Relaxed point defects in SiB3 (Imma)

Each is one defect in a periodic cell, named by the atoms that it adds and removes. Nearby atoms may have rearranged, and its site needn't be the most stable one. Unless it was free, the lattice is the bulk crystal's, which may come from another functional.

One interstitial Se atom (B96SeSi32), loosely relaxed in r2SCAN:
129
Lattice="8.3643 0 6.2055 -8.3643 0 6.2055 0 -12.5546 0" pbc="T T T"
Si 0.009 -10.604 0.015
Si -0.003 -8.234 0.014
B -0.106 -5.481 1.645
B -0.109 -0.799 1.644
B -0.033 -11.583 1.716
B -0.032 -7.254 1.716
B 1.415 -12.547 2.116
B 1.415 -6.29 2.118
B -1.513 -12.456 2.164
B -1.512 -6.379 2.162
Si 1.434 -3.142 2.426
Si -1.979 -3.139 2.71
B 0.753 -4.87 2.998
B 0.753 -1.411 2.995
B -0.933 -11.111 3.141
B 0.93 -11.15 3.114
Si -4.192 -10.604 3.109
B -0.935 -7.724 3.139
B 0.927 -7.686 3.117
B -1.019 -4.927 3.07
Si -4.179 -4.344 3.129
Si -4.188 -1.938 3.13
B -1.02 -1.355 3.072
Si -1.948 -9.418 3.534
Si 1.934 -9.419 3.494
Se 2.949 -3.14 3.93
B 1.455 -6.22 4.03
B 1.458 -0.063 4.027
B -1.484 -12.538 4.083
B -1.486 -6.296 4.082
B 0.011 -11.693 4.522
B 0.007 -7.143 4.523
B -0.038 -5.345 4.469
B -0.036 -0.936 4.469
B -4.186 -11.679 4.801
B 4.219 -11.63 4.817
B -4.189 -7.157 4.802
B 4.215 -7.206 4.817
B 4.304 -5.458 4.85
B -4.175 -5.351 4.83
B -4.173 -0.93 4.83
B 4.306 -0.824 4.85
B 2.75 -6.248 5.213
B 2.753 -0.032 5.211
B -2.723 -12.552 5.258
B 5.702 -12.489 5.316
B -5.642 -6.256 5.254
B -2.726 -6.284 5.256
B 5.7 -6.349 5.314
B -5.64 -0.024 5.252
Si -6.122 -9.417 5.817
Si -2.249 -9.418 5.832
Si 2.232 -9.417 5.795
Si 6.138 -9.418 5.821
B -5.122 -11.142 6.201
B -3.266 -11.128 6.203
B 3.24 -11.13 6.188
B 5.114 -11.089 6.237
Si 0.018 -10.612 6.218
Si 0.007 -8.224 6.219
B -5.124 -7.694 6.203
B -3.268 -7.707 6.202
B 3.239 -7.708 6.19
B 5.112 -7.747 6.235
B -5.102 -4.867 6.237
B -3.244 -4.876 6.229
B 3.308 -4.897 6.245
Si 0.016 -4.332 6.175
Si 8.309 -4.347 6.165
Si 0.004 -1.948 6.175
Si 8.296 -1.931 6.165
B -5.103 -1.415 6.235
B -3.244 -1.404 6.231
B 3.307 -1.386 6.244
B 5.146 -4.917 6.254
B 5.145 -1.364 6.256
Si -6.142 -3.141 6.49
Si -2.242 -3.141 6.624
Si 2.323 -3.14 6.646
Si 6.105 -3.142 6.609
B -5.662 -12.545 7.175
B -2.716 -12.514 7.167
B 2.729 -12.521 7.168
B 5.634 -12.47 7.208
B 5.635 -6.368 7.206
B -5.662 -6.29 7.177
B -2.715 -6.322 7.166
B 2.73 -6.313 7.17
B -4.195 -11.615 7.605
B 4.163 -11.581 7.61
B 4.164 -7.256 7.61
B -4.194 -7.22 7.606
B -4.171 -5.43 7.626
B 4.193 -5.448 7.647
B -4.173 -0.851 7.626
B 4.19 -0.833 7.647
B 0.014 -11.611 7.919
B 0.015 -7.223 7.919
B 0.018 -5.42 7.878
B 0.015 -0.86 7.877
B -1.452 -12.518 8.342
B 1.476 -12.53 8.339
B -1.451 -6.316 8.341
B 1.476 -6.307 8.341
Si -1.879 -3.139 8.913
Si 1.95 -3.141 8.969
B -0.908 -11.13 9.327
B 0.952 -11.138 9.322
Si -4.165 -10.601 9.3
Si -4.177 -8.235 9.301
Si 4.166 -8.233 9.315
B -0.909 -7.706 9.325
B 0.95 -7.696 9.324
B -0.898 -4.886 9.287
B 0.942 -4.875 9.29
B -0.897 -1.394 9.288
B 0.943 -1.404 9.287
Si -3.849 -4.533 9.356
Si -3.855 -1.748 9.355
Si -1.919 -9.417 9.719
Si 1.943 -9.418 9.72
B -1.436 -12.54 10.293
B -1.438 -6.294 10.292
B 1.478 -6.26 10.274
B 1.481 -0.022 10.272
B 0.03 -11.672 10.726
B 0.026 -7.163 10.727
B 0.008 -5.36 10.688
B 0.011 -0.92 10.688

One interstitial Se atom (B96SeSi32, charge +2), loosely relaxed in r2SCAN:
129
Lattice="8.3643 0 6.2055 -8.3643 0 6.2055 0 -12.5546 0" pbc="T T T"
B 0.035 -11.617 1.704
B 0.036 -7.217 1.705
B 0.023 -5.413 1.675
B 0.02 -0.867 1.675
B -1.43 -12.515 2.122
B 1.485 -12.542 2.131
B -1.429 -6.318 2.12
B 1.486 -6.293 2.134
Si -1.889 -3.139 2.668
Si 1.961 -3.14 2.668
B -0.89 -11.135 3.11
B 0.964 -11.149 3.116
B -0.892 -7.7 3.107
B 0.963 -7.684 3.119
B -0.915 -4.878 3.066
B 0.945 -4.853 3.073
Si -4.084 -4.341 3.085
Si -4.097 -1.939 3.085
B -0.916 -1.403 3.068
B 0.944 -1.425 3.071
Si -1.902 -9.416 3.49
Si 1.958 -9.418 3.505
B -1.446 -6.269 4.047
B -1.445 -0.008 4.048
B 1.491 -6.233 4.07
B 1.493 -0.048 4.068
B 0.032 -11.691 4.515
B 0.028 -7.142 4.516
B 0.003 -5.338 4.481
B 0.004 -0.942 4.48
B -4.165 -11.671 4.762
B 4.224 -11.657 4.765
B -4.169 -7.163 4.763
B 4.22 -7.177 4.766
B -4.171 -5.362 4.785
B 4.28 -5.397 4.763
B -4.168 -0.917 4.784
B 4.282 -0.883 4.763
B 5.702 -12.522 5.22
B -5.632 -6.269 5.217
B -2.707 -6.273 5.22
B 5.7 -6.313 5.219
B 2.772 -6.247 5.219
B -5.63 -0.009 5.213
B -2.705 -0.006 5.221
B 2.774 -0.031 5.217
Se 2.531 -3.136 5.732
Si -6.101 -9.416 5.768
Si -2.227 -9.417 5.79
Si 2.275 -9.416 5.801
Si 6.151 -9.418 5.793
B 3.279 -11.153 6.175
B -5.099 -11.134 6.165
B -3.242 -11.131 6.172
B 5.141 -11.124 6.178
Si -8.322 -10.604 6.209
Si 0.035 -10.608 6.202
Si -8.329 -8.229 6.21
Si 0.022 -8.225 6.203
B -5.101 -7.7 6.168
B -3.243 -7.701 6.17
B 3.278 -7.682 6.178
B 5.139 -7.711 6.177
B -5.109 -4.886 6.194
B -3.281 -4.892 6.199
B 3.437 -4.888 6.169
B 5.215 -4.899 6.178
Si -0.378 -4.341 6.164
Si -0.379 -1.94 6.161
B -5.108 -1.395 6.191
B -3.279 -1.386 6.2
B 3.439 -1.39 6.169
B 5.215 -1.379 6.18
Si -6.123 -3.139 6.47
Si 6.174 -3.14 6.559
Si -2.396 -3.142 6.672
B -5.639 -12.526 7.148
B 5.699 -12.51 7.148
B 2.761 -6.252 7.136
B 5.699 -6.324 7.147
B 2.761 -0.026 7.134
B -2.715 -12.521 7.157
B -5.638 -6.307 7.15
B -2.714 -6.314 7.155
B -4.176 -11.61 7.576
B 4.21 -11.636 7.578
B -4.175 -7.224 7.576
B 4.212 -7.197 7.578
B -4.181 -5.422 7.603
B 4.259 -5.396 7.596
Si 1.176 -3.138 7.558
B -4.184 -0.857 7.603
B 4.257 -0.883 7.597
B 0.031 -11.633 7.886
B 0.031 -7.202 7.887
B 0.001 -5.39 7.888
B 0 -0.891 7.888
B -1.457 -12.527 8.332
B -1.456 -6.307 8.331
B 1.491 -6.268 8.311
B 1.49 -0.012 8.309
Si -1.955 -3.14 8.961
B -0.89 -11.129 9.29
B 0.969 -11.147 9.284
Si -4.162 -10.599 9.269
Si 4.217 -10.608 9.265
Si -4.173 -8.235 9.269
Si 4.206 -8.224 9.265
B -0.89 -7.708 9.29
B 0.967 -7.687 9.286
B -0.935 -4.877 9.304
B 0.923 -4.868 9.314
Si -4.163 -4.35 9.293
Si -4.175 -1.93 9.294
B -0.936 -1.404 9.305
B 0.924 -1.411 9.312
Si -1.905 -9.417 9.676
Si 1.971 -9.418 9.664
Si 2.015 -3.139 9.709
B -1.432 -12.534 10.253
B -1.433 -6.299 10.253
B 1.481 -6.269 10.255
B 1.483 -0.012 10.252
B 0.033 -11.659 10.701
B 0.029 -7.176 10.703
B -0.002 -5.38 10.704
B 0 -0.9 10.703
Si 0.015 -4.349 12.389
Si 0.005 -1.931 12.389

One interstitial Se atom (B96SeSi32, charge +4), loosely relaxed in r2SCAN:
129
Lattice="8.3643 0 6.2055 -8.3643 0 6.2055 0 -12.5546 0" pbc="T T T"
Si 0.009 -4.344 0.027
Si 0 -1.974 0.037
B 0.004 -5.395 1.729
B 0.002 -0.888 1.726
B 0.015 -11.643 1.776
B 0.019 -7.193 1.766
B -1.458 -12.541 2.178
B -1.459 -6.298 2.172
B 1.472 -6.279 2.196
B 1.468 -0.002 2.195
Si -1.934 -3.141 2.748
Si 1.938 -3.142 2.753
Si -4.2 -8.202 3.133
B -0.923 -7.689 3.146
B -0.935 -4.864 3.129
B 0.922 -4.855 3.14
B -0.929 -1.426 3.13
B 0.925 -1.429 3.134
B -0.916 -11.157 3.161
B 0.936 -11.163 3.174
Si 4.102 -10.584 3.166
Si 4.099 -8.188 3.152
B 0.938 -7.674 3.165
Si -4.17 -4.338 3.168
Si 4.182 -4.341 3.168
Si -4.178 -1.969 3.157
Si 4.174 -1.956 3.177
Si -1.94 -9.43 3.362
Si 1.891 -9.42 3.563
B -1.472 -6.263 4.101
B 1.461 -6.244 4.121
B -1.458 -0.023 4.1
B 1.468 -0.044 4.115
B -0.012 -5.34 4.536
B -0.003 -0.948 4.538
B 0.007 -11.71 4.568
B -0.002 -7.141 4.553
B -4.206 -11.712 4.783
B 4.175 -11.7 4.822
B -4.196 -7.145 4.833
B 4.157 -7.147 4.839
B -4.18 -5.338 4.862
B 4.182 -5.345 4.863
B -4.175 -0.965 4.855
B 4.191 -0.941 4.862
B -2.727 -0.038 5.242
B -2.721 -6.261 5.282
B 5.644 -6.27 5.287
B -5.649 -6.24 5.28
B 2.706 -6.242 5.296
B -5.641 -0.06 5.275
B 2.718 -0.039 5.284
B 5.649 -0.021 5.305
Si -2.236 -9.34 5.69
Si -6.056 -9.407 5.782
Si 2.289 -9.416 5.853
B -3.307 -11.141 6.146
B -5.153 -11.168 6.208
B 3.245 -11.158 6.23
B 5.06 -11.185 6.235
Si 0.106 -10.566 6.206
Se 6.173 -9.424 6.187
B -5.125 -7.666 6.243
B -3.265 -7.684 6.236
B 5.052 -7.65 6.243
Si -0.004 -4.34 6.235
Si -0.013 -1.958 6.227
Si -8.162 -10.685 6.296
Si 0.022 -8.164 6.256
Si -8.14 -8.121 6.266
B 3.231 -7.674 6.255
B -5.104 -4.86 6.27
B -3.253 -4.866 6.269
B 3.261 -4.858 6.267
B 5.116 -4.866 6.264
B -5.082 -1.433 6.28
B -3.234 -1.428 6.262
B 3.26 -1.424 6.264
B 5.112 -1.42 6.274
Si 2.251 -3.138 6.643
Si 6.12 -3.143 6.641
Si -6.106 -3.144 6.663
Si -2.237 -3.15 6.655
B 2.712 -12.551 7.204
B -2.748 -12.522 7.184
B 5.643 -12.54 7.224
B -5.646 -6.282 7.225
B -2.719 -6.305 7.223
B 2.71 -6.275 7.221
B 5.647 -6.298 7.216
B -5.661 -0.003 7.209
B -4.233 -11.596 7.633
B 4.164 -11.637 7.643
B -4.187 -7.213 7.646
Si -1.973 -10.595 7.684
B 4.166 -7.193 7.655
B -4.176 -5.405 7.675
B 4.185 -5.397 7.673
B -4.175 -0.858 7.693
B 4.176 -0.88 7.676
B -0.012 -5.403 7.936
B -0.023 -0.862 7.921
B 0.011 -11.601 7.996
B -0.004 -7.205 7.968
B 1.467 -12.548 8.379
B -1.471 -6.304 8.397
B 1.458 -6.285 8.387
B -1.447 -12.525 8.462
Si 1.926 -3.148 8.939
Si -1.951 -3.147 8.965
Si 4.176 -10.612 9.312
B -0.937 -4.869 9.342
B 0.915 -4.857 9.337
B 0.906 -1.432 9.313
B 0.966 -11.151 9.397
B -0.917 -7.693 9.379
B 0.937 -7.682 9.357
B -0.944 -1.432 9.357
B -0.871 -11.128 9.524
Si -1.98 -9.398 9.641
Si 1.94 -9.406 9.708
B -1.466 -6.269 10.324
B 1.467 -6.247 10.307
B 1.485 -0.061 10.302
B -1.44 -0.03 10.381
B -0.005 -5.344 10.743
B 0.064 -11.735 10.824
B 0.014 -7.145 10.762
B 0.015 -0.967 10.752

One interstitial Se atom (B96SeSi32, charge +1, atomic moments summing to 0.5 μB), relaxed in r2SCAN:
129
Lattice="8.3643 0 6.2055 -8.3643 0 6.2055 0 -12.5546 0" pbc="T T T"
B 0.03 -11.615 1.709
B 0.03 -7.218 1.709
B 0.02 -5.412 1.678
B 0.017 -0.867 1.678
B -1.434 -12.514 2.132
B 1.481 -12.538 2.13
B -1.433 -6.318 2.13
B 1.482 -6.298 2.132
Si -1.891 -3.139 2.666
Si 1.963 -3.14 2.652
B -0.894 -11.135 3.115
B 0.963 -11.146 3.117
B -0.896 -7.7 3.113
B 0.96 -7.687 3.119
B -0.913 -4.877 3.072
B 0.947 -4.853 3.071
Si -4.104 -4.343 3.091
Si -4.118 -1.937 3.091
B -0.914 -1.403 3.075
B 0.946 -1.425 3.07
Si -1.909 -9.417 3.49
Si 1.956 -9.418 3.507
B -1.445 -6.269 4.052
B 1.495 -6.236 4.061
B -1.443 -0.009 4.054
B 1.498 -0.045 4.059
B 0.034 -11.691 4.518
B 0.03 -7.143 4.517
B 0.011 -5.34 4.483
B 0.013 -0.94 4.484
B -4.165 -11.672 4.77
B 4.23 -11.649 4.772
B -4.169 -7.162 4.77
B 4.226 -7.185 4.773
B -4.173 -5.363 4.791
B 4.303 -5.414 4.753
B -4.17 -0.916 4.79
B 4.304 -0.866 4.754
B 5.709 -12.506 5.238
B -5.637 -6.273 5.222
B -2.708 -6.27 5.228
B 5.707 -6.33 5.236
B 2.778 -6.246 5.21
B -5.635 -0.005 5.22
B -2.706 -0.011 5.23
B 2.781 -0.032 5.208
Se 2.634 -3.138 5.574
Si -6.099 -9.416 5.776
Si -2.234 -9.418 5.792
Si 2.27 -9.416 5.806
Si 6.138 -9.417 5.817
B 3.454 -4.885 6.147
B 3.454 -1.392 6.147
B 3.273 -11.157 6.179
B -5.103 -11.134 6.171
B -3.242 -11.135 6.178
B 5.135 -11.122 6.195
Si -8.325 -10.6 6.22
Si 0.022 -10.609 6.209
Si -8.332 -8.232 6.22
Si 0.01 -8.225 6.209
B -5.105 -7.7 6.173
B -3.244 -7.699 6.176
B 3.27 -7.677 6.181
B 5.133 -7.714 6.194
B -5.111 -4.885 6.194
B -3.281 -4.879 6.205
B 5.225 -4.906 6.178
Si -0.308 -4.39 6.187
Si -8.335 -4.347 6.183
Si -0.312 -1.89 6.188
B -5.111 -1.395 6.191
B -3.28 -1.401 6.206
B 5.224 -1.373 6.18
Si -6.112 -3.139 6.518
Si -2.348 -3.142 6.631
Si 6.185 -3.141 6.56
B -5.643 -12.525 7.149
B 2.749 -6.242 7.134
B 2.749 -0.034 7.133
B -2.72 -12.521 7.165
B 5.693 -12.511 7.16
B -5.643 -6.308 7.15
B -2.719 -6.315 7.164
B 5.693 -6.323 7.158
Si 1.28 -3.141 7.284
B -4.181 -11.612 7.579
B 4.198 -11.645 7.585
B -4.181 -7.223 7.58
B 4.198 -7.188 7.585
B -4.186 -5.423 7.6
B 4.251 -5.386 7.593
B -4.188 -0.858 7.6
B 4.249 -0.893 7.594
B 0.009 -11.618 7.904
B 0.01 -7.216 7.904
B -0.036 -5.424 7.907
B -0.037 -0.856 7.908
B 1.472 -6.271 8.317
B 1.472 -0.008 8.316
B -1.474 -12.502 8.362
B -1.474 -6.331 8.361
Si -1.939 -3.139 8.928
B -0.901 -11.113 9.314
B 0.964 -11.139 9.291
Si -4.158 -10.599 9.273
Si 4.207 -10.612 9.272
Si -4.171 -8.235 9.273
Si 4.195 -8.221 9.271
B -0.902 -7.721 9.313
B 0.963 -7.694 9.292
B -0.939 -4.89 9.313
B 0.907 -4.893 9.329
Si -4.134 -4.347 9.281
Si -4.146 -1.933 9.281
B -0.939 -1.39 9.315
B 0.908 -1.385 9.328
Si 1.965 -3.139 9.449
Si -1.914 -9.416 9.713
Si 1.966 -9.418 9.674
B 1.474 -12.553 10.264
B -1.434 -12.519 10.271
B -1.435 -6.314 10.27
B 1.473 -6.281 10.265
B 0.03 -11.643 10.714
B 0.027 -7.19 10.714
B -0.004 -5.393 10.714
B -0.002 -0.887 10.714
Si 0.018 -1.932 12.389

One interstitial Se atom (B96SeSi32, charge +3, atomic moments summing to 0.5 μB), loosely relaxed in r2SCAN:
129
Lattice="8.3643 0 6.2055 -8.3643 0 6.2055 0 -12.5546 0" pbc="T T T"
Si 0.007 -4.346 0.026
Si 0.01 -1.973 0.036
B 0.01 -7.215 1.743
B -0.006 -5.41 1.717
B 0.014 -0.879 1.718
B 0.041 -11.628 1.755
B -1.445 -12.527 2.16
B -1.471 -6.311 2.157
B 1.462 -6.289 2.18
B 1.483 -0.003 2.191
Si -1.936 -3.139 2.734
Si 1.936 -3.146 2.738
B -0.901 -11.152 3.148
Si -4.178 -10.605 3.105
Si -4.203 -8.203 3.127
Si 4.09 -8.184 3.146
B -0.929 -7.692 3.142
B -0.944 -4.869 3.113
B 0.911 -4.859 3.123
B -0.922 -1.422 3.114
B 0.932 -1.43 3.127
B 0.945 -11.168 3.171
Si 4.095 -10.577 3.162
B 0.925 -7.675 3.157
Si -4.174 -4.338 3.168
Si 4.176 -4.337 3.165
Si -4.172 -1.969 3.154
Si 4.174 -1.956 3.177
Si -1.943 -9.434 3.337
Si 1.887 -9.419 3.559
B -1.475 -6.26 4.094
B 1.445 -6.237 4.108
B 1.47 -0.051 4.113
B -1.444 -0.025 4.086
B -0.01 -7.137 4.548
B -0.021 -5.335 4.526
B 0.001 -0.953 4.53
B 0.013 -11.713 4.563
B -4.173 -11.726 4.775
B 4.159 -11.704 4.818
B -4.18 -7.141 4.83
B 4.112 -7.123 4.829
B -4.176 -5.338 4.864
B 4.16 -5.333 4.862
B -4.155 -0.972 4.855
B 4.19 -0.938 4.862
B -2.702 -0.055 5.237
B -5.643 -6.251 5.286
B -2.714 -6.254 5.282
B 5.614 -6.275 5.287
B 2.677 -6.218 5.291
B -5.617 -0.06 5.275
B 2.712 -0.046 5.285
B 5.645 -0.002 5.307
Si -2.234 -9.345 5.68
Si -5.984 -9.42 5.805
Si 2.275 -9.414 5.852
B -3.271 -11.163 6.139
B -5.096 -11.166 6.196
B 3.229 -11.163 6.228
B 5.027 -11.158 6.227
Si 0.104 -10.565 6.208
Se 6.043 -9.369 6.157
B -5.096 -7.679 6.24
B -3.254 -7.676 6.234
B 4.977 -7.662 6.228
B 3.186 -7.649 6.248
Si -0.003 -4.342 6.237
Si -0.009 -1.955 6.23
Si -8.056 -10.617 6.3
Si -8.244 -8.255 6.273
Si 0.027 -8.166 6.258
B -5.101 -4.864 6.269
B -3.246 -4.865 6.272
B 5.101 -4.866 6.262
B 3.239 -4.844 6.268
B -5.065 -1.434 6.281
B -3.212 -1.434 6.264
B 3.259 -1.422 6.268
B 5.115 -1.408 6.272
Si 6.119 -3.141 6.631
Si -2.224 -3.155 6.668
Si -6.102 -3.144 6.664
Si 2.241 -3.128 6.658
B 2.711 -12.552 7.207
B -2.72 -12.532 7.189
B 5.644 -12.519 7.213
B -5.641 -6.291 7.22
B -2.712 -6.301 7.224
B 2.685 -6.26 7.224
B 5.621 -6.309 7.205
B -5.636 -0.002 7.206
B -4.204 -11.601 7.627
B 4.156 -11.632 7.641
B -4.175 -7.209 7.644
Si -1.999 -10.595 7.715
B 4.13 -7.183 7.651
B -4.173 -5.405 7.674
B 4.168 -5.394 7.67
B -4.155 -0.862 7.691
B 4.181 -0.872 7.675
B -0.016 -5.408 7.946
B -0.018 -0.856 7.929
B 0.02 -11.59 8.006
B -0.007 -7.214 7.978
B 1.472 -12.547 8.387
B -1.471 -6.308 8.405
B 1.449 -6.288 8.402
B -1.435 -12.519 8.474
Si 1.924 -3.151 8.949
Si -1.945 -3.147 8.984
B 0.912 -1.429 9.321
B 0.981 -11.149 9.406
B -0.923 -7.699 9.388
B 0.934 -7.693 9.372
B -0.941 -4.878 9.356
B 0.908 -4.865 9.352
B -0.937 -1.423 9.371
B -0.855 -11.121 9.542
Si -1.979 -9.401 9.713
Si 1.958 -9.409 9.726
B -1.476 -6.283 10.337
B 1.46 -6.261 10.324
B 1.5 -0.059 10.307
B -1.426 -0.017 10.397
B 0.089 -11.717 10.848
B 0.007 -7.175 10.788
B -0.012 -5.363 10.756
B 0.028 -0.955 10.762
